Relaxed point defects in AlSbO4 (P-421m)

Each is one defect in a periodic cell, named by the atoms that it adds and removes. Nearby atoms may have rearranged, and its site needn't be the most stable one. Unless it was free, the lattice is the bulk crystal's, which may come from another functional.

One interstitial Sb atom (Al16O64Sb17, charge +3), loosely relaxed in r2SCAN:
97
Lattice="0 9.0767 -5.9565 9.0767 0 -5.9565 -9.0767 0 -5.9565" pbc="T T T"
Sb -2.345 8.985 -15.664
O -0.859 7.662 -15.642
Sb 2.374 8.945 -15.625
O -1.455 5.405 -14.115
Sb -0.012 6.766 -14.082
O 1.513 8.025 -14.058
O -3.119 8.179 -14.058
O -0.836 3.319 -12.685
Al -2.464 4.52 -12.674
Al -6.7 8.935 -12.677
Al 2.519 4.516 -12.644
O -3.662 5.871 -12.611
O -0.867 7.74 -12.63
O 3.677 7.688 -12.599
Al 6.731 8.985 -12.645
Al 2.304 9.064 -12.606
O 0.781 5.754 -12.499
O -5.412 7.671 -12.549
Al -0.014 4.387 -11.463
O -1.517 0.77 -11.229
Sb 0.293 1.543 -11.241
O -3.181 3.584 -11.216
O 1.565 3.688 -11.232
O -5.886 5.416 -11.197
O -1.427 5.41 -11.217
O 3.25 5.463 -11.204
Al -4.496 6.751 -11.194
Al 4.571 6.788 -11.197
Al 0.027 7.051 -11.189
O -3.118 8.11 -11.199
O 5.897 8.073 -11.202
O 1.429 8.155 -11.221
O -7.814 8.288 -11.189
O -0.748 3.283 -9.753
Sb -6.792 4.506 -9.752
Sb 6.794 4.53 -9.76
O 0.779 5.8 -9.821
O -3.674 1.369 -9.716
O -5.375 3.099 -9.671
O 3.697 3.1 -9.687
Sb -2.363 4.471 -9.692
Sb 2.41 4.577 -9.692
O -8.219 5.921 -9.703
O -3.684 5.894 -9.69
O 5.382 5.91 -9.665
O -5.334 7.596 -9.72
O -0.812 7.697 -9.685
O 3.726 7.657 -9.707
Sb 2.306 9.064 -9.746
O 0.94 1.166 -9.328
O -5.84 0.739 -8.17
O -1.463 0.915 -8.196
O 5.955 3.616 -8.187
O 1.441 3.685 -8.178
O -5.94 5.403 -8.165
O -1.442 5.388 -8.168
O 1.548 7.988 -8.241
O -3.105 8.173 -8.186
O 3.204 0.762 -8.126
Sb -4.508 2.188 -8.113
Sb 4.546 2.211 -8.106
Sb -0.002 2.301 -8.066
O -3.102 3.59 -8.12
O -7.632 3.661 -8.138
O 3.13 5.427 -8.107
Sb 0.003 6.745 -8.124
Sb -4.503 6.779 -8.09
Sb 4.535 6.815 -8.106
O -8.085 1.065 -7.133
O -5.392 3.121 -6.658
O 3.649 3.155 -6.665
O -3.625 5.839 -6.654
O -0.891 7.709 -6.687
Al -2.257 0.014 -6.643
O -3.643 1.3 -6.619
O 0.911 1.343 -6.643
O 5.442 1.315 -6.645
O -0.895 3.197 -6.625
Al -2.267 4.519 -6.637
Al 2.276 4.506 -6.633
O 0.905 5.879 -6.634
O -1.347 0.899 -5.252
O 3.193 0.889 -5.252
Al 0.037 2.241 -5.268
Al 4.523 2.225 -5.251
O 1.385 3.6 -5.25
O -1.388 5.452 -5.251
Al -0.047 6.769 -5.256
O -6.005 0.906 -5.235
Al -4.517 2.235 -5.238
O -3.173 3.6 -5.244
Sb -2.266 0.004 -3.796
O -3.721 1.347 -3.759
O 0.876 1.38 -3.805
O -0.837 3.156 -3.798
Sb -0.002 2.283 -2.279
O -1.465 0.927 -2.209

One interstitial Sb atom (Al16O64Sb17, charge +4, atomic moments summing to 0.9 μB), loosely relaxed in r2SCAN:
97
Lattice="0 9.0767 -5.9565 9.0767 0 -5.9565 -9.0767 0 -5.9565" pbc="T T T"
Sb 2.365 8.946 -15.653
Sb -2.344 8.975 -15.657
O -0.87 7.65 -15.646
O -1.422 5.354 -14.088
Sb -0.01 6.764 -14.092
O 1.48 8.07 -14.078
O -3.126 8.179 -14.057
Al -2.487 4.541 -12.659
Al 2.518 4.491 -12.665
Al 6.739 8.975 -12.651
O -0.746 3.241 -12.568
O -3.677 5.877 -12.613
O -5.423 7.675 -12.556
O -0.873 7.736 -12.645
O 3.67 7.683 -12.599
Al -6.716 8.94 -12.649
Al 2.314 9.066 -12.617
O 0.801 5.772 -12.503
Al 0.019 4.509 -11.414
O -1.482 0.783 -11.228
Sb 0.206 1.704 -11.223
O -3.176 3.566 -11.223
O 1.519 3.605 -11.225
O -5.887 5.416 -11.206
O -1.46 5.415 -11.226
O 3.226 5.426 -11.214
Al -4.507 6.764 -11.194
Al 4.57 6.778 -11.202
Al 0.027 7.108 -11.201
O -3.12 8.112 -11.199
O 5.906 8.083 -11.204
O 1.436 8.17 -11.223
O -7.804 8.263 -11.194
O 0.764 5.76 -9.869
O -0.738 3.237 -9.8
Sb -6.784 4.509 -9.759
Sb 6.793 4.524 -9.756
O -3.671 1.357 -9.716
O -5.367 3.099 -9.672
O 3.712 3.094 -9.687
Sb -2.387 4.469 -9.701
Sb 2.423 4.549 -9.686
O -8.215 5.92 -9.705
O -3.691 5.895 -9.692
O 5.379 5.905 -9.66
O -5.341 7.597 -9.716
O 3.713 7.644 -9.712
O -0.816 7.683 -9.688
Sb 2.318 9.065 -9.745
O 0.942 1.255 -9.432
O -5.874 0.756 -8.158
O -1.443 0.906 -8.206
O 5.987 3.596 -8.166
O 1.432 3.679 -8.183
O -5.939 5.4 -8.168
O -1.424 5.351 -8.189
O 1.497 8.047 -8.228
O -3.103 8.173 -8.189
O 3.181 0.775 -8.147
Sb -4.511 2.181 -8.114
Sb 4.554 2.199 -8.104
Sb -0.004 2.297 -8.05
O -3.092 3.576 -8.126
O -7.638 3.667 -8.144
O 3.113 5.433 -8.114
Sb -0.003 6.74 -8.127
Sb -4.508 6.781 -8.094
Sb 4.524 6.817 -8.106
O -8.076 1.18 -6.984
O 0.919 1.338 -6.653
O -5.393 3.11 -6.658
O 3.655 3.153 -6.673
O -3.625 5.841 -6.658
O -0.9 7.695 -6.689
Al -2.261 0.009 -6.642
O -3.631 1.3 -6.626
O 5.448 1.3 -6.644
O -0.896 3.189 -6.616
Al -2.268 4.515 -6.634
Al 2.277 4.503 -6.635
O 0.901 5.869 -6.647
O -1.329 0.882 -5.251
O 3.194 0.891 -5.254
Al 0.044 2.235 -5.262
Al 4.519 2.217 -5.253
Al -0.042 6.767 -5.261
O -5.984 0.904 -5.236
Al -4.507 2.223 -5.24
O -3.174 3.597 -5.242
O 1.389 3.592 -5.25
O -1.385 5.445 -5.246
Sb -2.263 0.002 -3.795
O -3.7 1.352 -3.754
O 0.886 1.374 -3.781
O -0.838 3.147 -3.796
Sb 0.007 2.288 -2.287
O -1.43 0.915 -2.199

O in place of one Al atom (Al15O65Sb16, charge +1), loosely relaxed in r2SCAN:
96
Lattice="0 9.0767 -5.9565 9.0767 0 -5.9565 -9.0767 0 -5.9565" pbc="T T T"
Sb -2.271 9.075 -15.676
O -0.872 7.647 -15.64
O -1.387 5.339 -14.075
Sb 0.013 6.806 -14.062
O -3.144 8.204 -14.108
O 1.436 8.176 -14.097
O -0.791 3.061 -12.588
Al 2.301 4.57 -12.64
Al -2.405 4.674 -12.571
O -3.664 5.932 -12.602
O 0.918 5.894 -12.61
O -5.417 7.684 -12.602
O -0.915 7.699 -12.607
O 3.636 7.705 -12.597
Al -6.676 8.946 -12.571
Al 6.776 9.046 -12.634
O 0.014 2.275 -11.7
O -1.442 0.838 -11.242
O -3.17 3.64 -11.222
O 1.423 3.713 -11.247
O -1.371 5.439 -11.222
O 3.173 5.439 -11.197
O -5.895 5.452 -11.219
Al -4.54 6.809 -11.17
Al 0.004 6.801 -11.202
Al 4.537 6.809 -11.212
O -7.707 8.179 -11.221
O -3.184 8.165 -11.218
O 1.367 8.163 -11.202
O 5.898 8.165 -11.197
Sb -6.801 4.546 -9.771
Sb -2.278 9.07 -9.769
Sb 2.249 0.022 -9.723
O -3.699 1.399 -9.684
O -5.412 3.124 -9.702
O 3.694 3.138 -9.683
Sb -2.249 4.517 -9.723
Sb 2.267 4.536 -9.714
Sb 6.79 4.555 -9.747
O -8.222 5.936 -9.702
O -3.675 5.944 -9.697
O 5.392 5.948 -9.692
O 0.87 5.967 -9.683
O -5.403 7.672 -9.697
O -0.855 7.681 -9.702
O 3.677 7.662 -9.693
Sb 2.285 9.06 -9.748
O 0.908 1.37 -9.613
O -0.904 3.173 -9.614
O -1.426 0.843 -8.153
Sb -0.003 2.267 -8.179
O -7.695 3.654 -8.184
O -5.955 5.391 -8.172
O 3.141 5.41 -8.15
O -3.123 8.226 -8.17
O 3.172 0.831 -8.139
O -6.008 0.883 -8.12
Sb -4.543 2.283 -8.105
Sb 4.541 2.255 -8.104
O -3.174 3.708 -8.14
O 1.422 3.695 -8.15
O 6.008 3.654 -8.118
O -1.44 5.442 -8.14
Sb -4.538 6.808 -8.118
Sb -0.016 6.812 -8.104
Sb 4.536 6.808 -8.125
O 1.383 8.279 -8.118
Al -2.268 0.002 -6.66
Al 2.261 0.007 -6.66
O -3.647 1.357 -6.651
O 0.907 1.362 -6.684
O 5.451 1.352 -6.651
O -5.458 3.184 -6.653
O -0.91 3.177 -6.684
Al -2.263 4.532 -6.659
Al 2.266 4.536 -6.659
O 0.913 5.917 -6.65
O -0.917 7.724 -6.651
O -8.277 1.474 -6.637
O 3.646 3.183 -6.65
O -3.642 5.907 -6.639
Al -0.001 2.27 -5.354
O -5.906 0.899 -5.264
O -1.364 0.906 -5.263
O 1.362 3.633 -5.264
O 3.182 0.899 -5.245
Al -4.546 2.274 -5.246
Al 4.544 2.264 -5.245
O -3.184 3.638 -5.245
O -1.37 5.452 -5.245
Al -0.005 6.816 -5.245
O 0.876 1.394 -3.83
O -0.876 3.145 -3.829
O -3.667 1.416 -3.745
Sb 0 2.269 -2.372
O -1.383 0.888 -2.226

O in place of one Al atom (Al15O65Sb16, charge -1), loosely relaxed in r2SCAN:
96
Lattice="0 9.0767 -5.9565 9.0767 0 -5.9565 -9.0767 0 -5.9565" pbc="T T T"
O -0.855 7.696 -15.668
O -1.39 5.362 -14.078
Sb 0.01 6.814 -14.067
O -3.138 8.218 -14.122
O 1.445 8.174 -14.109
O -1.16 2.98 -12.691
Al 6.766 9.032 -12.709
Al 2.286 4.546 -12.589
Al -2.388 4.614 -12.59
O -3.665 5.931 -12.608
O 0.911 5.914 -12.613
O -5.444 7.711 -12.623
O -0.917 7.719 -12.618
O 3.663 7.729 -12.611
Al -6.773 9.055 -12.634
Al 2.275 9.075 -12.63
O -1.374 0.883 -11.354
O -0.868 2.335 -11.434
O 1.416 3.695 -11.259
O -3.208 3.67 -11.187
O -5.913 5.45 -11.206
O -1.382 5.438 -11.236
O 3.224 5.481 -11.193
Al -4.568 6.831 -11.199
Al 0.004 6.79 -11.211
Al 4.557 6.792 -11.213
O -7.69 8.138 -11.22
O -3.185 8.174 -11.227
O 1.384 8.151 -11.227
O 5.949 8.195 -11.226
Sb 2.226 0.041 -9.762
Sb 2.237 4.508 -9.786
Sb 2.298 9.06 -9.778
Sb -2.274 0.011 -9.726
O -3.631 1.449 -9.729
O -5.417 3.115 -9.701
O 3.694 3.123 -9.709
Sb -6.823 4.535 -9.747
Sb 6.834 4.517 -9.735
Sb -2.249 4.555 -9.717
O -8.239 5.942 -9.703
O 0.832 5.938 -9.704
O -3.691 5.954 -9.713
O 5.456 5.971 -9.696
O -5.417 7.679 -9.702
O -0.856 7.674 -9.726
O 3.735 7.686 -9.739
O 0.843 1.347 -9.606
O -0.816 3.347 -9.454
O -5.854 0.807 -8.215
O 3.158 0.844 -8.156
O -1.431 0.878 -8.17
O -7.696 3.694 -8.151
O 5.907 3.72 -8.156
O -5.956 5.391 -8.163
O 3.13 5.407 -8.193
O 1.479 8.141 -8.215
O -3.142 8.207 -8.203
Sb -4.526 2.278 -8.117
Sb 0.036 2.283 -8.13
Sb 4.525 2.272 -8.127
O -3.169 3.718 -8.141
O 1.481 3.664 -8.135
O -1.483 5.51 -8.123
Sb -4.555 6.803 -8.127
Sb 0.006 6.81 -8.127
Sb 4.518 6.807 -8.14
O -8.043 1.235 -6.821
Al -2.273 0.01 -6.669
O -3.621 1.367 -6.658
O 5.462 1.372 -6.675
O -5.431 3.175 -6.663
Al -2.254 4.542 -6.651
Al 2.276 4.544 -6.67
O -3.626 5.918 -6.655
O 0.902 5.894 -6.662
O -0.897 7.728 -6.663
O 0.912 1.352 -6.642
O -0.893 3.179 -6.633
O 3.651 3.19 -6.647
O -5.865 0.882 -5.258
O -1.359 0.909 -5.274
O 3.207 0.902 -5.274
Al -4.549 2.266 -5.252
Al 0.003 2.267 -5.261
Al 4.539 2.283 -5.259
O 1.364 3.633 -5.255
Al 0.017 6.819 -5.262
O -3.163 3.634 -5.244
O -1.35 5.449 -5.237
Sb -2.265 0.002 -3.823
O 0.894 1.387 -3.804
O -3.653 1.423 -3.747
O -0.841 3.092 -3.697
O -1.393 0.818 -2.242
Sb 0.107 2.161 -2.154

O in place of one Al atom (Al15O65Sb16, charge -3), loosely relaxed in r2SCAN:
96
Lattice="0 9.0767 -5.9565 9.0767 0 -5.9565 -9.0767 0 -5.9565" pbc="T T T"
O -0.795 7.692 -15.662
Sb -2.251 9.066 -15.724
O -1.597 5.666 -14.195
Sb -0.001 6.828 -14.069
O -3.137 8.205 -14.13
O 1.453 8.172 -14.099
O -0.8 3.885 -13.033
Al 2.277 4.523 -12.599
Al -2.36 4.685 -12.611
O -3.696 5.93 -12.601
O 0.91 5.927 -12.618
O -5.432 7.698 -12.609
O -0.899 7.736 -12.594
O 3.635 7.707 -12.613
Al -6.748 9.027 -12.622
Al 6.802 9.035 -12.597
Al -2.264 9.074 -12.615
O -1.025 2.547 -12.211
O 1.437 3.671 -11.25
O -1.382 0.722 -11.236
O -3.208 3.689 -11.226
O -5.918 5.434 -11.191
O -1.43 5.536 -11.178
O 3.199 5.472 -11.208
Al -4.563 6.812 -11.185
Al 0.001 6.8 -11.201
Al 4.528 6.784 -11.206
O -7.658 8.104 -11.203
O 5.859 8.098 -11.192
O -3.172 8.163 -11.197
O 1.372 8.159 -11.21
Sb 2.246 4.493 -9.783
Sb 2.236 0.034 -9.749
O -3.641 1.439 -9.712
O -5.384 3.117 -9.705
O 3.699 3.107 -9.692
Sb -6.817 4.502 -9.73
Sb -2.238 4.506 -9.74
Sb 6.835 4.521 -9.728
O -8.245 5.892 -9.682
O -3.69 5.929 -9.695
O 0.83 5.917 -9.71
O 5.356 5.897 -9.713
O -5.403 7.671 -9.693
O -0.827 7.686 -9.694
O 3.67 7.666 -9.726
Sb -2.252 9.07 -9.737
O 0.9 1.364 -9.589
O -0.899 3.18 -9.568
O -5.811 0.768 -8.206
O -7.588 3.619 -8.151
O -5.952 5.392 -8.158
O 3.116 5.393 -8.179
Sb 4.515 6.808 -8.154
O 1.498 8.092 -8.194
O -3.129 8.192 -8.159
O -1.427 0.836 -8.142
O 3.174 0.831 -8.14
Sb -4.517 2.255 -8.113
Sb 0 2.259 -8.147
Sb 4.544 2.262 -8.104
O -3.163 3.7 -8.138
O 1.432 3.674 -8.14
O 5.91 3.714 -8.143
O -1.444 5.439 -8.137
Sb -4.543 6.794 -8.117
Sb 0.018 6.778 -8.117
O -7.953 1.2 -6.849
Al 2.272 0 -6.657
Al 2.269 4.524 -6.661
O -3.638 5.882 -6.655
O -0.889 7.675 -6.667
O -3.61 1.35 -6.643
O 5.431 1.342 -6.645
O 0.903 1.352 -6.637
O -5.403 3.162 -6.649
O -0.898 3.166 -6.631
O 3.638 3.177 -6.643
Al -2.259 4.526 -6.649
O 0.911 5.87 -6.641
O 3.182 0.906 -5.25
O -5.836 0.86 -5.239
O -1.365 0.903 -5.247
Al -4.534 2.252 -5.24
Al 0.001 2.254 -5.215
Al 4.563 2.273 -5.246
O -3.159 3.618 -5.237
O 1.37 3.608 -5.248
O -1.362 5.446 -5.246
Al 0.017 6.813 -5.245
Sb 2.253 0.014 -3.786
O -3.65 1.412 -3.731
O 0.846 1.394 -3.716
O -0.839 3.111 -3.688
O -1.423 0.823 -2.203
Sb 0.015 2.231 -1.954

O in place of one Al atom (Al15O65Sb16, charge -2, atomic moments summing to 0.9 μB), loosely relaxed in r2SCAN:
96
Lattice="0 9.0767 -5.9565 9.0767 0 -5.9565 -9.0767 0 -5.9565" pbc="T T T"
O -0.849 7.648 -15.656
Sb -2.26 9.076 -15.725
O -1.454 5.448 -14.124
Sb 0.005 6.813 -14.071
O -3.139 8.209 -14.13
O 1.437 8.174 -14.106
O -1.021 3.309 -12.877
Al 2.299 4.541 -12.599
Al -2.384 4.652 -12.621
O -3.672 5.939 -12.605
O 0.898 5.893 -12.621
O -5.449 7.712 -12.619
O -0.914 7.706 -12.604
O 3.637 7.703 -12.624
Al 6.799 9.039 -12.596
Al -6.792 9.059 -12.631
Al 2.279 9.064 -12.629
O -0.679 2.889 -11.608
O 1.463 3.703 -11.251
O -1.435 0.789 -11.245
O -3.206 3.668 -11.225
O -5.905 5.445 -11.211
O -1.396 5.465 -11.224
O 3.227 5.478 -11.2
Al -4.563 6.83 -11.193
Al -0.002 6.788 -11.21
Al 4.55 6.788 -11.215
O -7.692 8.137 -11.213
O 1.378 8.141 -11.226
O 5.858 8.114 -11.199
O -3.18 8.173 -11.21
Sb 2.233 0.033 -9.754
Sb 2.263 4.518 -9.771
Sb 2.289 9.054 -9.775
O -3.662 1.434 -9.708
O -5.41 3.116 -9.711
O 3.692 3.111 -9.7
Sb -6.81 4.53 -9.749
Sb -2.25 4.514 -9.742
Sb 6.824 4.517 -9.746
O -8.224 5.927 -9.7
O -3.679 5.947 -9.712
O 0.835 5.931 -9.708
O 5.41 5.933 -9.697
O -5.408 7.673 -9.7
O -0.852 7.675 -9.711
O 3.686 7.653 -9.724
O 0.899 1.371 -9.584
O -0.934 3.203 -9.427
O -5.872 0.804 -8.21
O -7.657 3.671 -8.165
O 5.895 3.721 -8.166
O -5.943 5.389 -8.166
O 3.133 5.401 -8.176
O 1.459 8.142 -8.209
O -3.125 8.213 -8.164
O -1.413 0.821 -8.145
O 3.172 0.826 -8.149
Sb 0.022 2.244 -8.12
Sb -4.524 2.264 -8.122
Sb 4.531 2.262 -8.115
O -3.195 3.726 -8.143
O 1.442 3.679 -8.144
O -1.459 5.46 -8.143
Sb -4.535 6.8 -8.123
Sb 0.004 6.789 -8.123
Sb 4.522 6.815 -8.14
O -8.048 1.243 -6.827
Al -2.265 0 -6.668
O -3.622 1.357 -6.654
O 5.453 1.371 -6.663
O -5.429 3.159 -6.663
Al -2.258 4.525 -6.663
Al 2.266 4.531 -6.67
O -3.626 5.894 -6.661
O 0.911 5.889 -6.654
O -0.896 7.692 -6.665
O 0.92 1.347 -6.63
O -0.897 3.163 -6.626
O 3.635 3.177 -6.648
O -5.868 0.878 -5.256
O -1.36 0.9 -5.254
O 3.203 0.887 -5.27
Al -4.549 2.254 -5.251
Al -0.001 2.268 -5.261
Al 4.553 2.27 -5.253
O 1.367 3.628 -5.254
Al 0.011 6.817 -5.251
O -3.171 3.622 -5.25
O -1.356 5.437 -5.249
Sb -2.262 0.002 -3.792
O 0.887 1.381 -3.807
O -3.657 1.414 -3.742
O -0.838 3.104 -3.719
O -1.403 0.847 -2.204
Sb 0.102 2.168 -2.166

O in place of one Sb atom (Al16O65Sb15, charge +1), loosely relaxed in r2SCAN:
96
Lattice="0 9.0767 -5.9565 9.0767 0 -5.9565 -9.0767 0 -5.9565" pbc="T T T"
O -0.862 7.648 -15.681
O -1.415 5.405 -14.13
Sb -0.007 6.821 -14.079
O -3.152 8.201 -14.124
O 1.42 8.215 -14.1
Al 2.391 8.955 -12.653
O -0.919 3.188 -12.588
Al -2.278 4.547 -12.624
Al 2.272 4.546 -12.61
O -3.632 5.902 -12.611
O 0.909 5.912 -12.611
O -5.447 7.716 -12.611
O -0.915 7.713 -12.605
O 3.661 7.684 -12.61
Al -6.8 9.07 -12.623
Al 6.801 9.075 -12.609
O 1.34 8.231 -11.261
O -1.358 0.915 -11.229
O 1.355 3.629 -11.229
O -3.215 3.656 -11.236
O -5.911 5.439 -11.214
O 3.161 5.434 -11.192
O -1.385 5.485 -11.236
Al -4.54 6.809 -11.21
Al -0.01 6.814 -11.211
Al 4.536 6.81 -11.194
O -7.694 8.132 -11.237
O -3.17 8.18 -11.214
O 5.912 8.186 -11.192
Al 0 2.271 -11.102
Sb 2.225 0.044 -9.762
O 0.89 1.382 -9.793
O -0.892 3.162 -9.794
Sb -2.23 4.5 -9.758
Sb 6.806 4.541 -9.758
Sb -2.237 0.038 -9.724
O -3.702 1.413 -9.724
O -5.411 3.128 -9.704
O 3.698 3.131 -9.725
Sb -6.811 4.54 -9.745
Sb 2.231 4.506 -9.724
O -8.224 5.939 -9.703
O -3.666 5.936 -9.716
O 5.403 5.944 -9.726
O 0.858 5.973 -9.723
O -5.416 7.684 -9.715
O -0.858 7.681 -9.703
O 3.671 7.675 -9.726
O -5.944 0.859 -8.174
O -7.668 3.682 -8.151
O 5.939 3.685 -8.174
O -5.947 5.405 -8.161
O 3.146 5.422 -8.168
Sb -4.542 6.811 -8.161
O -3.136 8.217 -8.161
O 1.411 8.215 -8.173
O -1.455 0.809 -8.136
O 3.131 0.847 -8.144
Sb -4.527 2.269 -8.122
Sb 4.523 2.276 -8.123
O -3.137 3.696 -8.143
O 1.46 3.727 -8.136
O -1.426 5.407 -8.143
Sb 0.002 6.797 -8.121
Sb 4.537 6.81 -8.123
O -0.002 2.27 -7.501
Al -2.267 0.007 -6.673
O -3.635 1.361 -6.651
O 5.435 1.362 -6.655
O 0.764 1.506 -6.664
O -0.764 3.034 -6.665
O -5.439 3.182 -6.655
Al 2.261 4.536 -6.673
Al -2.4 4.669 -6.698
O -3.669 5.938 -6.654
O -0.913 7.709 -6.655
O -8.16 1.352 -6.632
O 3.633 3.185 -6.649
O 0.908 5.904 -6.649
O -5.863 0.887 -5.28
O 3.116 0.93 -5.304
Al -4.536 2.263 -5.256
Al 4.533 2.281 -5.255
O -3.119 3.614 -5.306
O -1.345 5.388 -5.306
Al 0.007 6.806 -5.256
O -1.345 0.928 -5.24
O 1.341 3.615 -5.24
Al -0.002 2.272 -5.071
Sb -2.272 0.004 -3.789
Sb 2.27 0 -3.802
O -3.67 1.417 -3.747
O 0.863 1.407 -3.697
O -0.865 3.134 -3.697
O -1.412 0.86 -2.195
Sb -0.001 2.271 -2.093

O in place of one Sb atom (Al16O65Sb15, charge -1, atomic moments summing to 1.8 μB), loosely relaxed in r2SCAN:
96
Lattice="0 9.0767 -5.9565 9.0767 0 -5.9565 -9.0767 0 -5.9565" pbc="T T T"
O -0.863 7.627 -15.692
O -1.412 5.399 -14.137
Sb -0.005 6.818 -14.087
O -3.17 8.174 -14.139
O 1.42 8.21 -14.114
Al 2.344 9.001 -12.661
O -0.919 3.187 -12.598
Al -2.281 4.548 -12.624
Al 2.273 4.539 -12.609
O -3.63 5.898 -12.616
O 0.91 5.911 -12.623
O -5.445 7.713 -12.617
O -0.916 7.705 -12.617
O 3.649 7.694 -12.618
Al -6.795 9.062 -12.623
Al 6.806 9.072 -12.609
O 1.335 8.226 -11.261
O -1.362 0.904 -11.234
O 1.363 3.63 -11.235
O -3.213 3.65 -11.237
O -5.904 5.438 -11.22
O 3.167 5.433 -11.199
O -1.381 5.48 -11.237
Al -4.539 6.806 -11.219
Al -0.014 6.806 -11.222
Al 4.538 6.806 -11.205
O -7.693 8.13 -11.238
O -3.171 8.172 -11.22
O 5.91 8.177 -11.199
Al 0.001 2.266 -11.101
Sb 2.222 0.044 -9.773
O 0.885 1.389 -9.771
O -0.879 3.151 -9.772
Sb -6.805 4.538 -9.755
Sb -2.224 4.49 -9.773
Sb 6.807 4.538 -9.767
Sb -2.271 9.072 -9.755
Sb 2.271 9.073 -9.766
Sb -2.24 0.026 -9.73
O -3.715 1.404 -9.736
O -5.407 3.126 -9.707
O 3.717 3.13 -9.736
Sb 2.241 4.506 -9.729
O -8.218 5.936 -9.707
O -3.666 5.933 -9.712
O 5.408 5.937 -9.739
O 0.865 5.984 -9.736
O -5.412 7.678 -9.713
O -0.858 7.674 -9.707
O 3.67 7.674 -9.739
O -1.483 0.782 -8.164
O 3.135 0.846 -8.158
O -5.943 0.854 -8.181
O -7.665 3.679 -8.157
O -3.134 3.688 -8.158
O 5.944 3.68 -8.181
O 1.485 3.753 -8.163
O -5.945 5.399 -8.165
O -1.421 5.402 -8.158
O 3.171 5.437 -8.182
Sb -4.54 6.807 -8.154
O -3.132 8.213 -8.165
O 1.413 8.211 -8.181
Sb -4.524 2.261 -8.13
Sb 4.525 2.273 -8.13
Sb 0.007 6.791 -8.13
Sb 4.539 6.805 -8.127
O 0.007 2.268 -7.505
Al -2.262 0.005 -6.699
O -3.637 1.352 -6.66
O 5.434 1.358 -6.667
O -5.432 3.177 -6.667
O 3.639 3.182 -6.66
Al 2.263 4.53 -6.698
Al -2.346 4.614 -6.705
O -3.651 5.918 -6.662
O 0.915 5.905 -6.659
O -0.909 7.7 -6.668
O -8.156 1.347 -6.641
O 0.791 1.474 -6.623
O -0.787 3.052 -6.626
O -5.862 0.884 -5.281
O 3.119 0.932 -5.304
Al -4.537 2.251 -5.265
Al 4.538 2.282 -5.265
O -3.116 3.601 -5.306
O -1.334 5.385 -5.305
Al 0.016 6.806 -5.266
O -1.353 0.912 -5.239
O 1.355 3.621 -5.239
Al 0.001 2.265 -5.11
O -3.668 1.409 -3.751
O 0.864 1.404 -3.702
O -0.863 3.13 -3.702
O -1.411 0.855 -2.201
Sb 0.001 2.266 -2.098

O in place of one Sb atom (Al16O65Sb15, charge -3), loosely relaxed in r2SCAN:
96
Lattice="0 9.0767 -5.9565 9.0767 0 -5.9565 -9.0767 0 -5.9565" pbc="T T T"
O -0.863 7.614 -15.706
O -1.416 5.405 -14.137
Sb -0.009 6.836 -14.09
O -3.187 8.156 -14.146
O 1.418 8.207 -14.115
O -0.922 3.19 -12.602
Al 2.271 4.537 -12.612
Al -2.284 4.552 -12.617
O -3.631 5.898 -12.611
O 0.904 5.914 -12.633
O -5.446 7.713 -12.611
O -0.916 7.706 -12.613
O 3.632 7.711 -12.622
Al -6.791 9.059 -12.618
Al 6.808 9.074 -12.612
O -1.371 0.893 -11.258
O 1.374 3.639 -11.259
O -3.227 3.659 -11.245
O -5.899 5.444 -11.224
O 3.17 5.436 -11.207
O -1.391 5.495 -11.245
Al -4.538 6.806 -11.212
Al -0.021 6.804 -11.224
Al 4.539 6.805 -11.217
O -7.684 8.117 -11.245
O -3.177 8.166 -11.224
O 1.337 8.209 -11.244
O 5.908 8.174 -11.207
Al 0.001 2.266 -11.058
Sb 2.195 0.073 -9.777
O -3.731 1.402 -9.751
O 0.889 1.38 -9.774
O -0.886 3.156 -9.777
Sb -6.799 4.544 -9.757
Sb -2.196 4.463 -9.778
Sb 6.806 4.539 -9.768
O 0.866 5.997 -9.75
Sb -2.277 9.066 -9.757
Sb 2.271 9.073 -9.768
Sb -2.231 0.036 -9.74
O -5.403 3.132 -9.701
O 3.73 3.131 -9.749
Sb 2.232 4.497 -9.74
O -8.212 5.94 -9.702
O -3.66 5.928 -9.704
O 5.409 5.936 -9.745
O -5.416 7.683 -9.704
O -0.864 7.671 -9.701
O 3.669 7.675 -9.744
O -1.521 0.752 -8.189
O 3.137 0.85 -8.159
O -5.938 0.852 -8.181
O -7.662 3.681 -8.16
O -3.136 3.684 -8.159
O 5.939 3.684 -8.181
O 1.515 3.788 -8.187
O -5.947 5.398 -8.162
O -1.416 5.403 -8.159
O 3.188 5.453 -8.19
O -3.13 8.215 -8.162
O 1.416 8.206 -8.181
Sb -4.505 2.257 -8.134
Sb 4.509 2.276 -8.133
Sb -4.538 6.806 -8.141
Sb 0.011 6.773 -8.134
Sb 4.538 6.805 -8.125
O 0.003 2.265 -7.472
Al -2.25 0.017 -6.718
Al 2.256 0.011 -6.703
O -3.64 1.349 -6.655
O 5.431 1.364 -6.677
O -5.429 3.171 -6.678
O 3.64 3.184 -6.656
Al -2.251 4.518 -6.705
Al 2.252 4.518 -6.717
O -3.633 5.9 -6.665
O 0.919 5.907 -6.655
O -0.903 7.697 -6.678
O -8.153 1.345 -6.645
O 0.832 1.433 -6.535
O -0.831 3.097 -6.537
O -5.849 0.875 -5.288
O 3.135 0.93 -5.288
Al -4.541 2.246 -5.268
Al 4.541 2.289 -5.268
O -3.133 3.603 -5.288
O -1.336 5.401 -5.289
Al 0.022 6.808 -5.268
O -1.368 0.899 -5.228
O 1.368 3.635 -5.228
Al 0 2.267 -5.146
O -3.672 1.403 -3.745
O 0.862 1.407 -3.698
O -0.86 3.128 -3.698
O -1.413 0.853 -2.204
Sb 0.001 2.266 -2.093
